Relaxed structures: Fm-3m Au(100) on Pm-3m ThRh3(100)

2 cells of Au(100) on 1 of ThRh3(100), with [010] along [010]; the film is strained by −0.4% and −0.4% in the plane and +0.6% along its normal. The learned potential PET-MAD placed the film on the substrate, for up to three pairs of terminations. DFT then relaxed up to 6 Å on each side of the interface, with the rest of the substrate held and the rest of the film rigid, and the same atoms of each slab alone.

The interface (Au12Rh9Th3), relaxed in r2SCAN+rVV10:
24
Lattice="4.0949 0 0 0 4.0949 0 0 0 35.84" pbc="T T F"
Th 0.003 4.094 6.723
Rh 2.05 2.041 6.902
Rh 0.001 2.049 8.765
Rh 2.049 4.091 8.765
Th 4.094 0 10.817
Rh 2.048 2.049 10.837
Rh 2.047 0.002 12.851
Rh 0 2.049 12.851
Th 0 0.002 14.907
Rh 2.048 2.049 14.871
Rh 2.048 0.003 16.882
Rh 0 2.05 16.882
Au 0.001 0.003 18.812
Au 2.048 2.051 18.779
Au 2.049 0.005 20.845
Au 0.001 2.052 20.845
Au 0.002 0.006 22.904
Au 2.049 2.054 22.913
Au 2.049 0.006 24.965
Au 0.001 2.053 24.965
Au 2.041 2.043 27.048
Au 4.089 4.09 27.048
Au 4.09 2.043 29.102
Au 2.042 4.091 29.102

The strained slab of Fm-3m Au(100) alone (Au12), relaxed in r2SCAN+rVV10:
12
Lattice="4.0949 0 0 0 4.0949 0 0 0 24" pbc="T T F"
Au 0.021 0.006 6.825
Au 2.068 2.053 6.825
Au 2.062 0.007 8.88
Au 0.014 2.054 8.882
Au 0.004 0.007 10.964
Au 2.051 2.055 10.963
Au 2.05 0.008 13.037
Au 0.003 2.056 13.037
Au 2.043 2.046 15.12
Au 4.09 4.093 15.12
Au 4.091 2.046 17.175
Au 2.044 4.093 17.175

The interface (Au12Rh9Th3), relaxed in r2SCAN+rVV10:
24
Lattice="4.0949 0 0 0 4.0949 0 0 0 35.84" pbc="T T F"
Rh 4.09 2.045 6.585
Rh 2.05 4.077 6.583
Th 0.001 4.093 8.442
Rh 2.047 2.044 8.515
Rh 0.001 2.046 10.521
Rh 2.046 4.089 10.52
Rh 2.048 2.043 12.529
Th 0 4.092 12.564
Rh 0.001 2.045 14.607
Rh 2.049 4.092 14.607
Th 0.002 4.094 16.555
Rh 2.049 2.046 16.735
Au 2.05 0 18.891
Au 0.002 2.047 18.891
Au 0.003 0.002 21.036
Au 2.051 2.049 20.967
Au 2.051 0.003 23.066
Au 0.004 2.05 23.066
Au 0.003 0.002 25.123
Au 2.051 2.049 25.123
Au 4.091 2.039 27.206
Au 2.043 4.087 27.206
Au 2.044 2.039 29.26
Au 4.092 4.087 29.26
